Relaxed structures from a DFT study of C on O's site next to C on O's site in ZrO2 (P21/c); at a 3-fold site of O

They can include metastable forms, forms that only their symmetry keeps from distorting, and reference structures, such as a clean host or a free molecule. Many lattices were held, and may come from another functional. Learned potentials proposed many of the starting structures, and made any amorphous part.

A supercell with the defect (2 C, 46 O and 24 Zr atoms, charge +4), relaxed in r2SCAN:
72
Lattice="-6.0151 5.2249 5.2704 -6.0151 -5.2249 5.2704 3.43 0 10.5114" pbc="T T T"
C -2.855 -1.736 2.746
O -3.436 0.844 3.423
Zr -1.642 -0.093 3.708
Zr -4.617 2.388 4.142
O -1.058 1.305 5.162
O -0.825 -1.291 5.316
O -5.691 3.991 5.332
O -5.793 -1.272 5.378
O -3.855 -3.414 5.838
O -3.898 1.739 6.037
Zr -7.091 2.84 6.359
Zr -2.182 2.837 6.372
Zr -2.138 -2.488 6.456
Zr -5.044 0.202 6.781
Zr 0.03 0.214 6.788
O -3.349 -0.923 7.009
O -6.669 -3.897 7.775
O -6.608 1.322 7.778
O -1.526 1.324 7.772
O -6.171 3.961 7.926
O -6.199 -1.354 8.006
O -1.041 -1.357 8.048
O -9.341 1.175 8.514
O -4.268 -4.228 8.574
O 0.83 0.926 8.63
O -4.315 0.896 8.672
Zr -7.672 -0.267 9.009
Zr -2.631 -0.208 8.999
Zr 2.473 -0.239 8.996
Zr -5.49 -2.822 9.427
Zr -0.407 2.345 9.417
Zr -5.557 2.376 9.409
O -8.972 -1.654 9.718
O -3.802 -1.707 9.753
O -3.92 3.566 9.756
O -1.978 1.224 10.423
O -7.152 1.261 10.403
O -6.612 -1.274 10.645
O -1.474 -1.316 10.713
O -4.71 -3.609 11.268
O 0.409 1.568 11.324
O -4.825 1.682 11.292
Zr -3.106 -2.397 11.648
Zr -3.141 2.77 11.623
Zr -11.039 0.285 12.008
Zr -5.996 0.188 12.076
Zr -0.896 0.193 12.088
O -9.381 -0.855 12.34
O -4.335 -0.921 12.401
O -4.336 4.221 12.449
O -2.379 1.332 13.042
O -2.362 -3.915 13.057
O -7.539 1.342 13.077
O -7.091 -1.353 13.301
O -2.079 -1.306 13.295
O -1.939 3.882 13.254
O -5.219 0.98 14.031
Zr -8.663 -0.236 14.263
Zr -3.578 -0.19 14.296
Zr -1.469 -2.76 14.651
Zr -6.43 2.464 14.719
O -4.743 -1.713 15.048
O -4.749 3.615 15.246
O -2.852 -3.942 15.66
O -7.876 1.22 15.698
O -2.806 1.305 15.671
O -7.568 -1.366 15.898
Zr -3.98 -2.399 16.901
O -5.622 1.742 16.876
Zr -6.965 0.009 17.272
O -5.169 -0.905 17.65
C -5.643 2.218 18.163

A supercell with the defect (2 C, 46 O and 24 Zr atoms, charge +4), relaxed in HSE06:
72
Lattice="-6.0151 5.2249 5.2704 -6.0151 -5.2249 5.2704 3.43 0 10.5114" pbc="T T T"
C -2.855 -1.733 2.742
O -3.428 0.856 3.402
Zr -1.64 -0.088 3.7
Zr -4.616 2.387 4.146
O -1.044 1.304 5.153
O -0.847 -1.289 5.316
O -5.7 3.989 5.336
O -5.8 -1.276 5.381
O -3.851 -3.414 5.831
O -3.888 1.719 6.019
Zr -7.093 2.839 6.358
Zr -2.188 2.837 6.369
Zr -2.141 -2.49 6.458
Zr -5.043 0.2 6.786
Zr 0.037 0.22 6.788
O -3.359 -0.936 7.03
O -6.66 -3.897 7.77
O -6.6 1.324 7.777
O -1.514 1.322 7.766
O -6.182 3.963 7.925
O -6.212 -1.353 8.014
O -1.051 -1.359 8.051
O -9.337 1.186 8.509
O -4.263 -4.221 8.565
O 0.838 0.936 8.618
O -4.307 0.908 8.658
Zr -7.677 -0.271 9.014
Zr -2.635 -0.208 8.996
Zr 2.471 -0.241 8.993
Zr -5.483 -2.823 9.429
Zr -0.402 2.345 9.418
Zr -5.554 2.371 9.412
O -8.979 -1.648 9.735
O -3.81 -1.693 9.768
O -3.928 3.574 9.768
O -1.968 1.228 10.414
O -7.139 1.259 10.403
O -6.624 -1.276 10.65
O -1.482 -1.314 10.712
O -4.703 -3.612 11.257
O 0.411 1.566 11.308
O -4.815 1.671 11.279
Zr -3.106 -2.392 11.645
Zr -3.146 2.775 11.617
Zr -11.036 0.285 12.011
Zr -5.991 0.185 12.079
Zr -0.897 0.201 12.085
O -9.39 -0.867 12.354
O -4.342 -0.932 12.418
O -4.341 4.218 12.457
O -2.37 1.337 13.037
O -2.353 -3.913 13.053
O -7.53 1.34 13.069
O -7.103 -1.354 13.304
O -2.085 -1.305 13.298
O -1.946 3.887 13.256
O -5.214 0.986 14.019
Zr -8.667 -0.238 14.26
Zr -3.582 -0.191 14.294
Zr -1.471 -2.761 14.651
Zr -6.427 2.465 14.716
O -4.751 -1.698 15.065
O -4.746 3.609 15.244
O -2.842 -3.943 15.656
O -7.859 1.217 15.691
O -2.799 1.305 15.67
O -7.578 -1.362 15.903
Zr -3.985 -2.398 16.898
O -5.619 1.745 16.883
Zr -6.964 0.008 17.277
O -5.179 -0.917 17.669
C -5.641 2.22 18.162

A supercell with the defect (2 C, 46 O and 24 Zr atoms, charge +4), relaxed in PBEsol:
72
Lattice="-6.0151 5.2249 5.2704 -6.0151 -5.2249 5.2704 3.43 0 10.5114" pbc="T T T"
C -2.853 -1.727 2.738
O -3.429 0.849 3.414
Zr -1.635 -0.095 3.7
Zr -4.615 2.38 4.145
O -1.054 1.305 5.162
O -0.827 -1.287 5.316
O -5.693 3.993 5.335
O -5.797 -1.272 5.378
O -3.853 -3.409 5.841
O -3.89 1.734 6.033
Zr -7.092 2.84 6.357
Zr -2.176 2.846 6.371
Zr -2.133 -2.481 6.457
Zr -5.044 0.209 6.782
Zr 0.029 0.223 6.789
O -3.353 -0.926 7.021
O -6.664 -3.893 7.773
O -6.611 1.322 7.78
O -1.523 1.326 7.773
O -6.174 3.96 7.926
O -6.202 -1.355 8.006
O -1.042 -1.358 8.047
O -9.336 1.178 8.517
O -4.27 -4.235 8.58
O 0.831 0.924 8.633
O -4.315 0.897 8.67
Zr -7.669 -0.274 9.009
Zr -2.631 -0.215 8.998
Zr 2.473 -0.247 8.998
Zr -5.492 -2.828 9.429
Zr -0.41 2.339 9.419
Zr -5.561 2.37 9.41
O -8.972 -1.656 9.723
O -3.805 -1.706 9.757
O -3.921 3.56 9.757
O -1.977 1.224 10.422
O -7.149 1.26 10.407
O -6.612 -1.273 10.646
O -1.475 -1.315 10.709
O -4.712 -3.6 11.272
O 0.408 1.575 11.32
O -4.822 1.683 11.29
Zr -3.104 -2.388 11.648
Zr -3.141 2.778 11.624
Zr -11.04 0.292 12.008
Zr -5.997 0.196 12.079
Zr -0.899 0.203 12.086
O -9.384 -0.856 12.341
O -4.334 -0.918 12.405
O -4.335 4.229 12.445
O -2.376 1.335 13.044
O -2.358 -3.912 13.055
O -7.539 1.344 13.079
O -7.093 -1.354 13.301
O -2.075 -1.305 13.293
O -1.944 3.88 13.256
O -5.217 0.979 14.023
Zr -8.664 -0.245 14.262
Zr -3.577 -0.195 14.295
Zr -1.47 -2.763 14.651
Zr -6.436 2.457 14.719
O -4.747 -1.71 15.049
O -4.746 3.601 15.237
O -2.849 -3.944 15.658
O -7.876 1.216 15.697
O -2.8 1.302 15.673
O -7.572 -1.366 15.897
Zr -3.98 -2.39 16.898
O -5.625 1.738 16.87
Zr -6.973 0.011 17.276
O -5.175 -0.906 17.657
C -5.643 2.216 18.158

A supercell with the defect (2 C, 46 O and 24 Zr atoms, charge +4), relaxed in RPBE:
72
Lattice="-6.0151 5.2249 5.2704 -6.0151 -5.2249 5.2704 3.43 0 10.5114" pbc="T T T"
C -2.855 -1.731 2.749
O -3.447 0.822 3.45
Zr -1.645 -0.104 3.711
Zr -4.62 2.383 4.144
O -1.069 1.302 5.168
O -0.819 -1.295 5.314
O -5.685 3.998 5.33
O -5.785 -1.266 5.375
O -3.857 -3.406 5.843
O -3.909 1.756 6.055
Zr -2.18 2.841 6.374
Zr -7.093 2.851 6.363
Zr -2.139 -2.485 6.454
Zr -5.044 0.206 6.779
Zr 0.027 0.214 6.786
O -3.341 -0.909 6.989
O -6.68 -3.899 7.778
O -6.616 1.322 7.78
O -1.533 1.325 7.775
O -6.163 3.96 7.928
O -6.187 -1.358 8.001
O -1.034 -1.355 8.047
O -9.339 1.169 8.529
O -4.268 -4.23 8.577
O 0.836 0.934 8.629
O -4.317 0.889 8.683
Zr -7.665 -0.274 9.01
Zr -2.63 -0.213 9.003
Zr 2.474 -0.242 8.997
Zr -5.495 -2.832 9.426
Zr -0.408 2.339 9.417
Zr -5.559 2.372 9.408
O -8.968 -1.663 9.706
O -3.8 -1.717 9.74
O -3.922 3.566 9.749
O -1.981 1.221 10.425
O -7.161 1.257 10.406
O -6.601 -1.277 10.644
O -1.47 -1.318 10.714
O -4.704 -3.622 11.266
O 0.418 1.558 11.335
O -4.824 1.681 11.296
Zr -3.106 -2.398 11.646
Zr -3.138 2.769 11.625
Zr -11.04 0.292 12.004
Zr -6 0.192 12.075
Zr -0.885 0.186 12.091
O -9.373 -0.842 12.325
O -4.338 -0.924 12.395
O -4.343 4.211 12.451
O -2.379 1.331 13.042
O -2.367 -3.916 13.055
O -7.545 1.345 13.081
O -7.084 -1.354 13.303
O -2.072 -1.306 13.292
O -1.936 3.878 13.256
O -5.212 0.989 14.032
Zr -8.663 -0.238 14.265
Zr -3.578 -0.191 14.296
Zr -1.465 -2.756 14.648
Zr -6.431 2.463 14.718
O -4.746 -1.709 15.044
O -4.762 3.636 15.262
O -2.856 -3.939 15.659
O -7.881 1.218 15.697
O -2.818 1.309 15.671
O -7.562 -1.369 15.897
Zr -3.976 -2.395 16.9
O -5.617 1.732 16.873
Zr -6.967 0.008 17.272
O -5.168 -0.906 17.644
C -5.64 2.213 18.166
